Relaxed surfaces of Bi12RhReTa2O28 (P1)

Miller indices refer to the conventional cell with roughly a = 7.9 Å, b = 10.9 Å, c = 7.6 Å, alpha = 90.2°, beta = 90.5°, gamma = 90.1°. A slab's termination, or an adsorbate's site, needn't be the most stable one. Unless it was free, the lattice is the bulk crystal's, which may come from another functional.

A (011) slab (24 Bi, 56 O, 2 Re, 2 Rh and 4 Ta atoms), relaxed in r2SCAN with the first 36 atoms held:
88
Lattice="7.9209 0 0 0.0332 13.2782 0 0 0 27.1913" pbc="T T F"
Bi 5.897 9.831 11.575
Ta 0.085 0.012 11.746
Bi 2.187 3.345 11.736
Bi 7.695 6.533 11.747
Re 3.949 6.575 11.744
Bi 2.102 9.862 11.671
Bi 4.396 13.108 11.745
Bi 5.861 3.335 11.939
O 6.497 1.185 12.166
O 1.413 1.281 12.176
O 4.003 11.042 12.346
O 0.185 4.569 12.375
O 2.502 7.241 12.557
O 5.222 7.453 12.767
O 4.038 5.046 12.892
O 0.139 12.54 13.522
O 1.305 10.013 13.669
O 6.397 10.287 13.795
O 5.414 3.003 14.23
O 2.497 3.076 14.231
O 4.378 13.236 14.407
O 0.066 6.62 14.459
Bi 2.081 1.003 14.803
Rh 3.98 4.313 14.836
Ta 0.112 10.992 14.816
Bi 6.169 1.092 14.899
Bi 0.441 4.504 14.882
Bi 4.556 11.117 14.903
Bi 6.008 7.601 14.987
Bi 1.903 7.756 15.088
O 2.386 5.54 15.336
O 5.45 5.614 15.484
O 6.454 11.832 15.832
O 4.026 8.438 15.861
O 1.401 11.945 15.874
O 0.432 1.878 15.953
O 6.826 2.249 7.42
O 1.619 1.2 7.771
O 2.508 7.527 8.203
O 5.477 7.509 8.215
O 4.305 4.448 8.34
O 0.06 11.047 8.407
Bi 2.13 5.441 8.562
Bi 6.153 5.626 8.647
Ta 0.262 2.028 8.67
Bi 4.785 2.407 8.681
Bi 0.494 8.872 8.677
Rh 3.983 8.67 8.778
Bi 6.063 11.944 8.79
Bi 1.94 12.206 8.861
O 2.402 9.95 9.109
O 5.464 10.027 9.311
O 1.31 3.379 9.571
O 7.887 0.441 9.746
O 0.395 6.359 9.687
O 4.036 12.784 9.676
O 6.491 2.958 9.816
O 3.017 5.52 10.512
O 4.031 8.061 10.577
O 5.729 5.803 10.8
O 0.107 9.151 10.77
O 4.07 2.43 10.899
O 1.436 11.916 11.038
O 6.388 12.008 11.059
O 0.132 9.39 15.897
O 3.188 1.245 16.625
O 3.96 3.9 16.793
O 5.77 1.463 17.027
O 0.094 4.587 17.021
O 1.391 7.369 17.15
O 4.101 11.209 17.133
O 6.333 7.589 17.276
Bi 5.73 5.284 17.634
Bi 2.131 5.378 17.754
Bi 7.718 1.974 17.945
Bi 4.443 8.63 17.931
Bi 2.097 11.984 17.919
Bi 6.012 12.033 18.028
Re 3.934 2.083 18.105
Ta 0.112 8.695 18.056
O 3.989 6.512 18.165
O 0.098 13.148 18.189
O 1.48 10.032 18.343
O 6.513 9.99 18.29
O 2.431 2.734 18.721
O 5.15 3.09 18.912
O 4.089 0.634 19.049
O 0.104 7.74 19.528

A (011) slab (24 Bi, 56 O, 2 Re, 2 Rh and 4 Ta atoms), relaxed in r2SCAN with the first 36 atoms held:
88
Lattice="7.9209 0 0 0.0332 13.2782 0 0 0 26.7092" pbc="T T F"
O 0.064 9.258 11.029
O 4.094 2.42 11.18
O 1.416 11.869 11.228
O 6.367 12.007 11.349
Bi 5.897 9.831 11.723
Bi 2.102 9.862 11.819
Ta 0.085 0.012 11.894
Bi 2.187 3.345 11.883
Bi 7.695 6.533 11.895
Re 3.949 6.575 11.892
Bi 4.396 13.108 11.893
Bi 5.861 3.335 12.087
O 6.497 1.185 12.314
O 1.413 1.281 12.324
O 0.185 4.569 12.523
O 4.003 11.042 12.494
O 2.502 7.241 12.705
O 5.222 7.453 12.915
O 4.038 5.046 13.04
O 0.139 12.54 13.669
O 1.305 10.013 13.817
O 6.397 10.287 13.943
O 5.414 3.003 14.378
O 2.497 3.076 14.379
O 0.066 6.62 14.606
O 4.378 13.236 14.555
Bi 2.081 1.003 14.95
Bi 6.169 1.092 15.047
Rh 3.98 4.313 14.984
Bi 0.441 4.504 15.03
Ta 0.112 10.992 14.963
Bi 6.008 7.601 15.134
Bi 4.556 11.117 15.051
Bi 1.903 7.756 15.236
O 2.386 5.54 15.483
O 5.45 5.614 15.631
O 0.113 3.798 7.552
O 1.294 1.095 7.81
O 6.328 1.381 7.984
O 2.515 7.477 8.316
O 5.455 7.544 8.353
O 4.224 4.518 8.47
O 0.121 11.109 8.488
Ta 0.054 2.308 8.575
Bi 2.065 5.328 8.683
Bi 6.07 5.568 8.762
Bi 4.568 2.278 8.9
Bi 0.544 8.894 8.887
Bi 6.077 12.071 8.917
Bi 1.712 12.506 8.942
Rh 3.963 8.628 8.965
O 2.391 9.84 9.424
O 5.353 10.102 9.558
O 4.245 13.133 9.799
O 1.361 3.145 9.892
O 6.38 3.088 9.874
O 0.431 6.404 9.912
O 0.034 0.358 9.967
O 3.022 5.51 10.724
O 4.014 8.012 10.729
O 5.714 5.817 11.01
O 0.413 1.854 16.126
O 0.06 9.31 16.119
O 1.44 11.744 16.149
O 6.481 11.762 16.125
O 4.068 8.459 16.183
O 3.146 1.159 16.866
O 3.939 3.844 16.963
O 0.098 4.579 17.223
O 5.757 1.316 17.265
O 4.112 11.228 17.387
O 1.308 7.354 17.503
Bi 5.708 5.17 17.767
O 6.428 7.558 17.8
Bi 2.169 5.223 17.87
Ta 0.091 8.85 17.908
Bi 7.728 1.946 18.117
Bi 2.148 11.98 18.147
Bi 4.458 8.551 18.222
Bi 5.989 12.118 18.226
Re 3.922 2.029 18.305
O 3.999 6.454 18.369
O 0.149 13.145 18.402
O 1.469 9.935 18.603
O 6.604 9.999 18.57
O 2.418 2.739 18.91
O 5.16 3.047 19.084
O 4.041 0.59 19.296

A (001) slab (24 Bi, 56 O, 2 Re, 2 Rh and 4 Ta atoms), relaxed in r2SCAN with the first 37 atoms held:
88
Lattice="7.9209 0 0 0.035 10.8407 0 0 0 28.803" pbc="T T F"
O 0.106 5.772 11.434
Bi 2.069 2.517 11.455
Bi 2.081 7.933 11.485
Bi 6.169 8.062 11.512
O 3.949 0.223 11.585
O 4.345 6.85 11.76
O 0.432 9.31 11.924
O 1.271 3.787 13.005
O 6.364 4.084 12.951
O 3.081 9.082 13.083
O 5.733 9.558 13.112
Ta 0.079 5.246 13.382
Bi 4.523 5.4 13.382
Re 3.951 10.708 13.401
Bi 7.697 10.675 13.427
O 2.468 0.878 13.685
O 5.189 1.173 13.735
O 6.421 6.517 13.732
O 1.368 6.634 13.702
O 0.187 9.427 15.068
O 4.096 6.896 15.202
Bi 2.189 8.057 15.247
O 4.04 10.114 15.218
O 0.087 4.609 15.277
Bi 5.863 8.165 15.419
Bi 5.974 2.567 15.468
Bi 1.87 2.753 15.462
O 0.033 1.461 15.598
O 3.993 3.754 15.704
O 6.499 6.535 16.839
O 1.414 6.619 16.792
O 2.352 1.08 16.936
O 5.417 1.225 17.015
Ta 0.087 5.333 17.167
Rh 3.982 10.628 17.231
Bi 0.443 10.812 17.159
Bi 4.365 5.183 17.271
O 0.154 4.557 7.757
Bi 2.196 8.359 7.778
O 3.97 9.947 7.777
Bi 5.923 2.672 7.918
Bi 1.769 2.915 7.892
Bi 5.702 8.428 7.886
O 0.197 9.368 8.045
O 4.033 7.116 8.096
O 7.882 1.68 8.16
O 3.926 3.766 8.185
O 6.468 6.589 9.221
O 1.417 6.737 9.181
O 2.332 1.074 9.283
O 5.381 1.217 9.356
Ta 0.079 5.433 9.439
Bi 0.295 0.049 9.522
Bi 4.29 5.329 9.576
Rh 3.949 10.665 9.601
O 6.308 3.914 9.726
O 1.457 3.838 9.842
O 2.498 9.275 9.795
O 5.468 9.307 9.854
Bi 5.827 2.488 11.416
O 7.884 1.727 11.493
O 3.94 3.964 11.525
O 6.302 3.998 17.524
O 5.343 9.139 17.506
O 1.233 3.739 17.595
O 2.447 9.348 17.619
Bi 5.765 2.491 19.04
O 3.922 3.78 19.038
O 0.139 5.904 19.063
Bi 6.242 8.127 19.106
O 3.941 0.516 19.152
O 0.004 1.189 19.255
Bi 2.019 2.552 19.258
Bi 2.214 7.874 19.312
O 4.601 6.704 19.559
O 0.571 9.147 19.852
O 5.864 9.885 20.329
O 6.354 4.129 20.449
O 1.127 3.709 20.849
Re 3.948 10.658 20.808
Ta 0.233 5.375 20.866
O 3.5 8.932 20.889
Bi 7.811 10.759 20.953
O 2.287 0.473 21.175
Bi 4.84 5.381 21.185
O 1.626 6.499 21.228
O 6.689 6.285 21.769
O 4.838 0.734 21.94

A (100) slab (24 Bi, 56 O, 2 Re, 2 Rh and 4 Ta atoms), relaxed in r2SCAN with the first 40 atoms held:
88
Lattice="7.618 0 0 0.0496 10.8406 0 0 0 30.158" pbc="T T F"
Bi 3.904 0.088 12.061
O 1.674 9.203 12.346
O 6.118 9.291 12.347
O 1.934 4.999 12.407
Ta 0.051 5.412 12.389
Ta 3.885 5.516 12.382
O 5.782 6.145 12.391
O 5.551 1.328 12.476
O 2.408 1.458 12.722
Bi 0.067 10.773 12.726
O 3.515 6.973 13.579
O 4.198 4.122 13.666
O 7.288 4.123 13.712
O 0.329 6.953 13.691
Bi 5.976 7.994 14.18
Bi 1.975 2.831 14.375
Bi 1.97 8.248 14.381
Bi 5.736 2.69 14.482
O 7.458 9.659 14.667
O 0.312 1.467 14.787
O 4.207 9.875 14.785
O 3.569 1.672 15.371
Re 3.879 0.042 16.236
Rh 0.091 0.104 16.266
O 5.699 0.627 16.326
O 1.84 6.888 16.277
O 6.214 6.985 16.299
O 2.111 10.535 16.268
O 5.697 3.845 16.393
O 2.256 3.906 16.643
Bi 0.157 5.547 16.667
Bi 3.885 5.348 16.825
O 4.257 9.571 17.504
O 0.354 1.518 17.704
O 7.537 9.503 17.731
O 3.596 1.187 18.022
Bi 5.909 2.569 18.155
Bi 1.911 8.316 18.176
Bi 5.984 8.166 18.285
Bi 2.003 2.69 18.463
O 4.046 0.441 6.9
O 5.375 3.617 8.403
Bi 0.134 5.111 8.385
Re 3.854 0.008 8.524
O 1.525 6.633 8.543
O 2.097 10.676 8.578
Rh 0.06 0.069 8.825
O 2.152 3.879 8.764
Bi 3.971 5.223 8.766
O 4.203 9.14 8.778
O 6.069 6.336 8.91
O 5.656 0.43 9.064
O 7.516 9.143 9.297
O 0.285 1.786 9.447
O 3.577 1.268 10.03
Bi 1.886 8.048 10.095
Bi 5.774 2.591 10.157
Bi 5.97 7.893 10.363
Bi 1.949 2.907 10.559
O 7.481 4.331 10.714
O 3.559 6.655 10.749
O 4.089 4.183 10.813
O 0.269 6.98 11.033
O 4.23 4.225 18.712
O 3.355 6.592 18.727
O 0.379 6.745 18.666
O 7.374 4.22 18.79
Bi 3.891 0 20.325
Ta 3.871 5.451 20.315
Ta 7.619 5.512 20.301
O 5.772 6.059 20.301
O 5.995 9.335 20.261
O 1.942 9.339 20.415
O 1.939 4.701 20.5
Bi 0.04 0.156 20.828
O 5.611 1.383 20.904
O 2.441 1.569 20.922
O 0.521 6.963 21.41
O 4.306 4.017 21.525
O 3.484 6.901 21.5
O 7.287 4.161 21.703
Bi 5.794 8.411 22.135
Bi 1.836 3.132 22.158
Bi 2.041 8.315 22.241
O 4.107 9.735 22.27
O 0.224 1.722 22.441
Bi 5.854 2.76 22.469
O 7.461 9.715 22.497

A (01-1) slab (24 Bi, 56 O, 2 Re, 2 Rh and 4 Ta atoms), relaxed in r2SCAN with the first 36 atoms held:
88
Lattice="7.9209 0 0 0.0368 13.2211 0 0 0 27.0387" pbc="T T F"
O 0.15 2.067 11.24
O 2.35 5.181 11.33
O 5.415 5.345 11.311
O 3.97 8.594 11.387
O 1.368 12.218 11.732
O 6.421 12.141 11.825
Bi 2.152 1.05 12.175
Bi 0.406 4.403 12.151
Bi 4.523 11.025 12.183
Bi 5.826 1.238 12.254
Rh 3.945 4.295 12.315
Bi 5.864 7.458 12.265
Bi 2.069 7.559 12.269
Ta 0.079 10.9 12.271
O 0.031 6.611 12.569
O 6.364 9.701 12.588
O 4.059 0.075 12.808
O 1.271 9.49 12.804
O 2.462 3.307 13.274
O 5.379 3.281 13.342
O 3.949 5.758 13.696
O 0.087 11.47 14.187
O 1.378 0.765 14.266
O 6.462 0.723 14.354
O 5.189 7.774 14.907
O 0.397 4.521 14.984
O 2.468 7.504 15.035
O 3.993 11.018 15.028
Ta 0.087 13.152 15.315
Bi 2.046 3.142 15.418
Bi 6.134 3.263 15.367
Re 3.916 6.514 15.386
Bi 7.662 6.502 15.426
Bi 1.87 10.06 15.408
Bi 5.974 9.912 15.519
Bi 4.365 13.089 15.486
O 4.294 1.484 7.582
O 0.04 7.184 7.971
O 1.398 9.776 8.14
O 6.439 9.83 8.374
Bi 5.789 11.986 8.583
O 2.98 3.484 8.807
Ta 0.043 8.728 8.939
O 7.8 12.724 8.852
O 3.934 6.569 9.038
Bi 1.843 5.786 9.139
Bi 7.457 1.94 9.247
Re 3.993 2.114 9.16
O 5.631 3.24 9.163
Bi 5.946 5.451 9.258
Bi 4.39 8.666 9.284
Bi 1.604 11.608 9.367
O 2.855 0.849 9.719
O 5.619 0.84 9.758
O 0.019 4.693 10.032
O 4.471 11.13 10.037
O 6.309 7.841 10.145
O 1.374 7.695 10.211
O 0.278 10.264 10.43
O 3.997 2.619 11.187
O 5.704 5.408 15.739
O 2.989 5.023 16.157
O 0.06 8.992 16.308
O 6.343 12.236 16.372
O 0.143 1.48 16.539
O 1.38 12.129 16.481
O 4.463 2.469 16.55
O 3.922 6.992 17.232
O 5.397 9.816 17.529
O 7.817 6.348 17.573
O 2.359 9.696 17.578
O 3.933 12.902 17.629
O 1.55 3.23 18.098
Rh 3.948 8.572 18.315
Ta 0.199 1.974 18.356
Bi 2.53 5.543 18.398
Bi 0.431 8.796 18.425
Bi 5.934 11.885 18.532
O 6.383 0.822 18.639
Bi 4.731 2.337 18.631
Bi 2.065 11.987 18.552
O 6.705 3.303 18.701
O 0.04 11.031 18.709
O 4.463 4.721 18.899
Bi 6.315 5.807 19.163
O 2.404 7.639 19.155
O 5.476 7.689 19.22
O 1.171 0.663 19.257
